Relaxed surfaces of Tl3Ni6S8 (Amm2)

Miller indices refer to the conventional cell with roughly a = 5.7 Å, b = 9.8 Å, c = 13.5 Å. A slab's termination, or an adsorbate's site, needn't be the most stable one. Unless it was free, the lattice is the bulk crystal's, which may come from another functional.

A (001) slab (12 Ni, 16 S and 6 Tl atoms), relaxed in RPBE with the first 11 atoms held:
34
Lattice="5.8141 0 0 0 10.1203 0 0 0 26.5645" pbc="T T F"
S 2.907 1.638 10.627
S 2.907 8.483 10.627
S 0 3.332 10.67
S 0 6.788 10.67
Tl 2.907 5.06 11.031
Tl 0 0 11.706
Tl 0 5.06 14.859
S 0 1.642 15.428
S 2.907 3.341 15.373
S 2.907 6.779 15.373
S 0 8.478 15.428
Tl 0 0 7.084
S 2.907 1.719 7.711
S 2.907 8.401 7.711
S 0 3.41 7.766
S 0 6.71 7.766
Ni 2.907 0 9.122
Ni 1.409 2.456 9.179
Ni 4.405 2.456 9.179
Ni 0 5.06 9.233
Ni 1.409 7.664 9.179
Ni 4.405 7.664 9.179
Ni 1.418 2.588 16.841
Ni 4.396 2.588 16.841
Ni 2.907 5.06 16.795
Ni 1.418 7.532 16.841
Ni 4.396 7.532 16.841
Ni 0 0 16.896
S 0 1.717 18.331
S 2.907 3.407 18.293
S 2.907 6.713 18.293
S 0 8.403 18.331
Tl 2.907 0 18.728
Tl 0 5.06 18.989

A (001) slab with H added as an adsorbate (1 H, 24 Ni, 32 S and 12 Tl atoms), relaxed in RPBE with the first 34 atoms held:
69
Lattice="-11.6282 0 0 -5.8141 -10.1203 0 0 0 26.5645" pbc="T T F"
Tl -5.814 0 5.834
Tl 0 0 5.834
S -14.535 -8.401 6.461
S -8.721 -8.401 6.461
S -11.628 -6.71 6.516
S -5.814 -6.71 6.516
S -11.628 -3.41 6.516
S -5.814 -3.41 6.516
S -8.721 -1.719 6.461
S -2.907 -1.719 6.461
Ni -13.037 -7.664 7.929
Ni -10.219 -7.664 7.929
Ni -7.223 -7.664 7.929
Ni -4.405 -7.664 7.929
Ni -13.037 -2.456 7.929
Ni -10.219 -2.456 7.929
Ni -7.223 -2.456 7.929
Ni -4.405 -2.456 7.929
Ni -8.721 0 7.872
Ni -2.907 0 7.872
Ni -11.628 -5.06 7.983
Ni -5.814 -5.06 7.983
S -14.535 -8.483 9.377
S -8.721 -8.483 9.377
S -11.628 -6.788 9.42
S -5.814 -6.788 9.42
S -11.628 -3.332 9.42
S -5.814 -3.332 9.42
S -8.721 -1.638 9.377
S -2.907 -1.638 9.377
Tl -8.721 -5.06 9.781
Tl -2.907 -5.06 9.781
Tl -5.814 0 10.456
Tl 0 0 10.456
Tl -11.628 -4.571 13.644
Tl -5.814 -4.602 13.716
S -5.814 -8.016 14.331
S -14.532 -6.311 14.328
S -8.725 -6.311 14.328
S -8.739 -2.902 14.291
S -2.889 -2.902 14.291
S -11.628 -1.201 14.324
S -11.628 -8 14.42
S -5.814 -1.206 14.357
Ni -8.696 -4.593 15.732
Ni -2.932 -4.593 15.732
Ni -5.814 -9.668 15.785
Ni -13.136 -7.08 15.823
Ni -10.121 -7.08 15.823
Ni -7.221 -7.083 15.759
Ni -4.408 -7.083 15.759
Ni -10.201 -2.108 15.752
Ni -7.257 -2.137 15.751
Ni -4.372 -2.137 15.751
Ni -1.427 -2.108 15.752
Ni -11.628 -9.741 15.851
S -11.628 -7.964 17.14
S -5.814 -7.97 17.242
S -14.6 -6.231 17.248
S -8.656 -6.231 17.248
S -8.73 -2.937 17.224
S -2.898 -2.937 17.224
S -5.814 -1.334 17.25
S -11.628 -1.248 17.251
Tl -14.66 -9.744 17.549
Tl -8.596 -9.744 17.549
Tl -11.628 -4.373 17.832
Tl -5.814 -4.612 17.906
H -11.628 -7.923 18.516

A (001) slab with CO added as an adsorbate (1 C, 24 Ni, 1 O, 32 S and 12 Tl atoms), relaxed in RPBE with the first 34 atoms held:
70
Lattice="-11.6282 0 0 -5.8141 -10.1203 0 0 0 26.5645" pbc="T T F"
Tl -11.628 -5.06 6.325
Tl -5.814 -5.06 6.325
Tl -8.721 0 6.587
Tl -2.907 0 6.587
S -11.628 -8.403 6.983
S -5.814 -8.403 6.983
S -14.535 -6.713 7.021
S -8.721 -6.713 7.021
S -8.721 -3.407 7.021
S -2.907 -3.407 7.021
S -11.628 -1.717 6.983
S -5.814 -1.717 6.983
Ni -5.814 0 8.418
Ni 0 0 8.418
Ni -13.046 -7.532 8.473
Ni -10.21 -7.532 8.473
Ni -7.232 -7.532 8.473
Ni -4.396 -7.532 8.473
Ni -8.721 -5.06 8.519
Ni -2.907 -5.06 8.519
Ni -13.046 -2.588 8.473
Ni -10.21 -2.588 8.473
Ni -7.232 -2.588 8.473
Ni -4.396 -2.588 8.473
S -11.628 -8.478 9.886
S -5.814 -8.478 9.886
S -14.535 -6.779 9.941
S -8.721 -6.779 9.941
S -8.721 -3.341 9.941
S -2.907 -3.341 9.941
S -11.628 -1.642 9.886
S -5.814 -1.642 9.886
Tl -11.628 -5.06 10.456
Tl -5.814 -5.06 10.456
Tl -11.647 -8.926 13.809
Tl -5.833 -8.928 13.806
Tl -8.736 -3.749 14.285
Tl -2.921 -3.749 14.284
S -11.645 -5.513 14.725
S -5.829 -5.509 14.726
S -11.647 -2.078 14.732
S -5.831 -2.076 14.735
S -14.552 -7.207 14.757
S -8.736 -7.204 14.757
S -8.738 -0.382 14.759
S -2.925 -0.379 14.76
Ni -13.052 -6.402 16.209
Ni -10.237 -6.4 16.209
Ni -7.239 -6.394 16.208
Ni -4.42 -6.395 16.209
Ni -11.646 -3.797 16.168
Ni -5.83 -3.795 16.171
Ni -10.233 -1.199 16.216
Ni -7.242 -1.193 16.219
Ni -4.422 -1.19 16.219
Ni -1.432 -1.199 16.218
Ni -14.544 -8.853 16.258
Ni -8.745 -8.85 16.259
S -11.645 -5.453 17.629
S -5.829 -5.452 17.63
S -11.645 -2.143 17.632
S -5.831 -2.14 17.634
S -14.552 -7.14 17.673
S -8.736 -7.136 17.673
S -8.74 -0.445 17.679
S -2.924 -0.442 17.68
Tl -11.647 -8.842 18.32
Tl -5.83 -8.844 18.325
O -1.343 -1.887 21.646
C -13.096 -3.009 21.808

A (001) slab with CO added as an adsorbate (1 C, 24 Ni, 1 O, 32 S and 12 Tl atoms), relaxed in RPBE with the first 34 atoms held:
70
Lattice="-11.6282 0 0 -5.8141 -10.1203 0 0 0 26.5645" pbc="T T F"
Tl -5.814 0 5.834
Tl 0 0 5.834
S -14.535 -8.401 6.461
S -8.721 -8.401 6.461
S -11.628 -6.71 6.516
S -5.814 -6.71 6.516
S -11.628 -3.41 6.516
S -5.814 -3.41 6.516
S -8.721 -1.719 6.461
S -2.907 -1.719 6.461
Ni -13.037 -7.664 7.929
Ni -10.219 -7.664 7.929
Ni -7.223 -7.664 7.929
Ni -4.405 -7.664 7.929
Ni -13.037 -2.456 7.929
Ni -10.219 -2.456 7.929
Ni -7.223 -2.456 7.929
Ni -4.405 -2.456 7.929
Ni -8.721 0 7.872
Ni -2.907 0 7.872
Ni -11.628 -5.06 7.983
Ni -5.814 -5.06 7.983
S -14.535 -8.483 9.377
S -8.721 -8.483 9.377
S -11.628 -6.788 9.42
S -5.814 -6.788 9.42
S -11.628 -3.332 9.42
S -5.814 -3.332 9.42
S -8.721 -1.638 9.377
S -2.907 -1.638 9.377
Tl -8.721 -5.06 9.781
Tl -2.907 -5.06 9.781
Tl -5.814 0 10.456
Tl 0 0 10.456
Tl -11.628 -5.424 13.41
Tl -5.814 -5.49 13.536
S -11.628 -8.782 14.137
S -8.747 -3.736 14.115
S -2.881 -3.736 14.115
S -5.814 -1.994 14.074
S -5.814 -8.864 14.218
S -14.511 -7.099 14.181
S -8.746 -7.099 14.181
S -11.628 -2.102 14.24
Ni -7.212 -2.882 15.426
Ni -4.416 -2.882 15.426
Ni -5.814 -0.39 15.472
Ni -13.074 -8.001 15.611
Ni -10.182 -8.001 15.611
Ni -16.003 -7.907 15.618
Ni -7.254 -7.907 15.618
Ni -14.641 -5.382 15.592
Ni -8.615 -5.382 15.592
Ni -13.158 -2.885 15.637
Ni -10.099 -2.885 15.637
Ni -11.628 -0.42 15.669
S -11.628 -8.954 17.078
S -5.814 -8.8 17.074
S -14.509 -7.072 17.069
S -8.747 -7.072 17.069
S -8.5 -3.662 17.073
S -3.128 -3.662 17.073
S -11.628 -2.143 17.109
Tl -8.63 -0.424 17.429
Tl -2.998 -0.424 17.429
Tl -11.628 -5.435 17.679
Tl -5.814 -5.374 17.706
S -5.814 -1.615 21.309
C -5.814 -0.173 21.94
O -11.628 -9.221 22.411

A (001) slab with CO added as an adsorbate (1 C, 24 Ni, 1 O, 32 S and 12 Tl atoms), relaxed in RPBE with the first 34 atoms held:
70
Lattice="-11.6282 0 0 -5.8141 -10.1203 0 0 0 26.5645" pbc="T T F"
Tl -5.814 0 5.834
Tl 0 0 5.834
S -14.535 -8.401 6.461
S -8.721 -8.401 6.461
S -11.628 -6.71 6.516
S -5.814 -6.71 6.516
S -11.628 -3.41 6.516
S -5.814 -3.41 6.516
S -8.721 -1.719 6.461
S -2.907 -1.719 6.461
Ni -13.037 -7.664 7.929
Ni -10.219 -7.664 7.929
Ni -7.223 -7.664 7.929
Ni -4.405 -7.664 7.929
Ni -13.037 -2.456 7.929
Ni -10.219 -2.456 7.929
Ni -7.223 -2.456 7.929
Ni -4.405 -2.456 7.929
Ni -8.721 0 7.872
Ni -2.907 0 7.872
Ni -11.628 -5.06 7.983
Ni -5.814 -5.06 7.983
S -14.535 -8.483 9.377
S -8.721 -8.483 9.377
S -11.628 -6.788 9.42
S -5.814 -6.788 9.42
S -11.628 -3.332 9.42
S -5.814 -3.332 9.42
S -8.721 -1.638 9.377
S -2.907 -1.638 9.377
Tl -8.721 -5.06 9.781
Tl -2.907 -5.06 9.781
Tl -5.814 0 10.456
Tl 0 0 10.456
Tl -11.646 -4.573 13.466
Tl -5.831 -4.571 13.465
S -11.647 -7.973 14.128
S -5.832 -7.972 14.129
S -14.553 -6.277 14.096
S -8.739 -6.279 14.096
S -8.74 -2.877 14.088
S -2.926 -2.876 14.09
S -11.647 -1.168 14.121
S -5.832 -1.167 14.121
Ni -8.734 -4.576 15.523
Ni -2.933 -4.575 15.525
Ni -10.226 -2.1 15.543
Ni -7.251 -2.105 15.543
Ni -4.415 -2.105 15.544
Ni -1.44 -2.099 15.545
Ni -11.646 -9.632 15.584
Ni -5.833 -9.632 15.583
Ni -13.065 -7.045 15.554
Ni -10.229 -7.046 15.554
Ni -7.248 -7.041 15.554
Ni -4.417 -7.039 15.554
S -11.647 -7.931 17.031
S -5.831 -7.93 17.03
S -14.553 -6.236 17.016
S -8.74 -6.236 17.015
S -8.739 -2.907 17.005
S -2.926 -2.906 17.006
S -11.646 -1.221 17.025
S -5.834 -1.222 17.024
Tl -14.557 -9.64 17.444
Tl -8.739 -9.633 17.416
Tl -11.642 -4.564 17.666
Tl -5.835 -4.572 17.664
C -13.207 -8.022 21.215
O -12.618 -7.107 21.555

A (001) slab (24 Ni, 32 S and 12 Tl atoms), relaxed in RPBE with the first 34 atoms held:
68
Lattice="-11.6282 0 0 -5.8141 -10.1203 0 0 0 26.5645" pbc="T T F"
Tl -11.628 -5.06 6.325
Tl -5.814 -5.06 6.325
Tl -8.721 0 6.587
Tl -2.907 0 6.587
S -11.628 -8.403 6.983
S -5.814 -8.403 6.983
S -14.535 -6.713 7.021
S -8.721 -6.713 7.021
S -8.721 -3.407 7.021
S -2.907 -3.407 7.021
S -11.628 -1.717 6.983
S -5.814 -1.717 6.983
Ni -5.814 0 8.418
Ni 0 0 8.418
Ni -13.046 -7.532 8.473
Ni -10.21 -7.532 8.473
Ni -7.232 -7.532 8.473
Ni -4.396 -7.532 8.473
Ni -8.721 -5.06 8.519
Ni -2.907 -5.06 8.519
Ni -13.046 -2.588 8.473
Ni -10.21 -2.588 8.473
Ni -7.232 -2.588 8.473
Ni -4.396 -2.588 8.473
S -11.628 -8.478 9.886
S -5.814 -8.478 9.886
S -14.535 -6.779 9.941
S -8.721 -6.779 9.941
S -8.721 -3.341 9.941
S -2.907 -3.341 9.941
S -11.628 -1.642 9.886
S -5.814 -1.642 9.886
Tl -11.628 -5.06 10.456
Tl -5.814 -5.06 10.456
Tl -11.647 -8.926 13.809
Tl -5.833 -8.928 13.806
Tl -8.736 -3.749 14.285
Tl -2.921 -3.749 14.284
S -11.645 -5.513 14.725
S -5.829 -5.509 14.726
S -11.647 -2.078 14.732
S -5.831 -2.076 14.735
S -14.552 -7.207 14.757
S -8.736 -7.204 14.757
S -8.738 -0.382 14.759
S -2.925 -0.379 14.76
Ni -13.052 -6.402 16.209
Ni -10.237 -6.4 16.209
Ni -7.239 -6.394 16.208
Ni -4.42 -6.395 16.209
Ni -11.646 -3.797 16.168
Ni -5.83 -3.795 16.171
Ni -10.233 -1.199 16.216
Ni -7.242 -1.193 16.219
Ni -4.422 -1.19 16.219
Ni -1.432 -1.199 16.218
Ni -14.544 -8.853 16.258
Ni -8.745 -8.85 16.259
S -11.645 -5.453 17.629
S -5.829 -5.452 17.63
S -11.645 -2.143 17.632
S -5.831 -2.14 17.634
S -14.552 -7.14 17.673
S -8.736 -7.136 17.673
S -8.74 -0.445 17.679
S -2.924 -0.442 17.68
Tl -11.647 -8.842 18.32
Tl -5.83 -8.844 18.325

A (001) slab with CO added as an adsorbate (1 C, 24 Ni, 1 O, 32 S and 12 Tl atoms), relaxed in RPBE with the first 34 atoms held:
70
Lattice="-11.6282 0 0 -5.8141 -10.1203 0 0 0 26.5645" pbc="T T F"
Tl -11.628 -5.06 6.325
Tl -5.814 -5.06 6.325
Tl -8.721 0 6.587
Tl -2.907 0 6.587
S -11.628 -8.403 6.983
S -5.814 -8.403 6.983
S -14.535 -6.713 7.021
S -8.721 -6.713 7.021
S -8.721 -3.407 7.021
S -2.907 -3.407 7.021
S -11.628 -1.717 6.983
S -5.814 -1.717 6.983
Ni -5.814 0 8.418
Ni 0 0 8.418
Ni -13.046 -7.532 8.473
Ni -10.21 -7.532 8.473
Ni -7.232 -7.532 8.473
Ni -4.396 -7.532 8.473
Ni -8.721 -5.06 8.519
Ni -2.907 -5.06 8.519
Ni -13.046 -2.588 8.473
Ni -10.21 -2.588 8.473
Ni -7.232 -2.588 8.473
Ni -4.396 -2.588 8.473
S -11.628 -8.478 9.886
S -5.814 -8.478 9.886
S -14.535 -6.779 9.941
S -8.721 -6.779 9.941
S -8.721 -3.341 9.941
S -2.907 -3.341 9.941
S -11.628 -1.642 9.886
S -5.814 -1.642 9.886
Tl -11.628 -5.06 10.456
Tl -5.814 -5.06 10.456
Tl -5.768 -0.775 13.718
Tl -11.584 -0.74 13.66
Tl -14.488 -5.913 14.298
Tl -8.679 -5.914 14.297
S -14.483 -9.309 14.719
S -8.683 -9.31 14.718
S -11.583 -7.61 14.699
S -5.769 -7.611 14.686
S -11.583 -4.165 14.683
S -5.77 -4.165 14.693
S -8.669 -2.469 14.719
S -2.869 -2.471 14.718
Ni -11.582 -5.883 16.128
Ni -5.769 -5.89 16.127
Ni -15.96 -8.451 16.17
Ni -12.979 -8.52 16.18
Ni -10.187 -8.52 16.179
Ni -7.207 -8.452 16.169
Ni -13.019 -3.322 16.165
Ni -10.147 -3.322 16.166
Ni -7.161 -3.249 16.174
Ni -4.378 -3.25 16.174
Ni -8.573 -0.83 16.219
Ni -2.964 -0.831 16.218
S -14.489 -9.239 17.639
S -8.678 -9.24 17.638
S -11.583 -7.541 17.589
S -5.77 -7.547 17.589
S -11.583 -4.225 17.588
S -5.77 -4.232 17.586
S -8.673 -2.54 17.635
S -2.865 -2.542 17.634
Tl -11.582 -0.826 18.273
Tl -5.765 -0.822 18.301
O -8.796 -5.309 21.02
C -8.821 -6.428 21.235

A (001) slab (24 Ni, 32 S and 12 Tl atoms), relaxed in RPBE with the first 34 atoms held:
68
Lattice="-11.6282 0 0 -5.8141 -10.1203 0 0 0 26.5645" pbc="T T F"
Tl -11.628 -5.06 6.325
Tl -5.814 -5.06 6.325
Tl -8.721 0 6.587
Tl -2.907 0 6.587
S -11.628 -8.403 6.983
S -5.814 -8.403 6.983
S -14.535 -6.713 7.021
S -8.721 -6.713 7.021
S -8.721 -3.407 7.021
S -2.907 -3.407 7.021
S -11.628 -1.717 6.983
S -5.814 -1.717 6.983
Ni -5.814 0 8.418
Ni 0 0 8.418
Ni -13.046 -7.532 8.473
Ni -10.21 -7.532 8.473
Ni -7.232 -7.532 8.473
Ni -4.396 -7.532 8.473
Ni -8.721 -5.06 8.519
Ni -2.907 -5.06 8.519
Ni -13.046 -2.588 8.473
Ni -10.21 -2.588 8.473
Ni -7.232 -2.588 8.473
Ni -4.396 -2.588 8.473
S -11.628 -8.478 9.886
S -5.814 -8.478 9.886
S -14.535 -6.779 9.941
S -8.721 -6.779 9.941
S -8.721 -3.341 9.941
S -2.907 -3.341 9.941
S -11.628 -1.642 9.886
S -5.814 -1.642 9.886
Tl -11.628 -5.06 10.456
Tl -5.814 -5.06 10.456
Tl -5.768 -0.775 13.718
Tl -11.584 -0.74 13.66
Tl -14.488 -5.913 14.298
Tl -8.679 -5.914 14.297
S -14.483 -9.309 14.719
S -8.683 -9.31 14.718
S -11.583 -7.61 14.699
S -5.769 -7.611 14.686
S -11.583 -4.165 14.683
S -5.77 -4.165 14.693
S -8.669 -2.469 14.719
S -2.869 -2.471 14.718
Ni -11.582 -5.883 16.128
Ni -5.769 -5.89 16.127
Ni -15.96 -8.451 16.17
Ni -12.979 -8.52 16.18
Ni -10.187 -8.52 16.179
Ni -7.207 -8.452 16.169
Ni -13.019 -3.322 16.165
Ni -10.147 -3.322 16.166
Ni -7.161 -3.249 16.174
Ni -4.378 -3.25 16.174
Ni -8.573 -0.83 16.219
Ni -2.964 -0.831 16.218
S -14.489 -9.239 17.639
S -8.678 -9.24 17.638
S -11.583 -7.541 17.589
S -5.77 -7.547 17.589
S -11.583 -4.225 17.588
S -5.77 -4.232 17.586
S -8.673 -2.54 17.635
S -2.865 -2.542 17.634
Tl -11.582 -0.826 18.273
Tl -5.765 -0.822 18.301
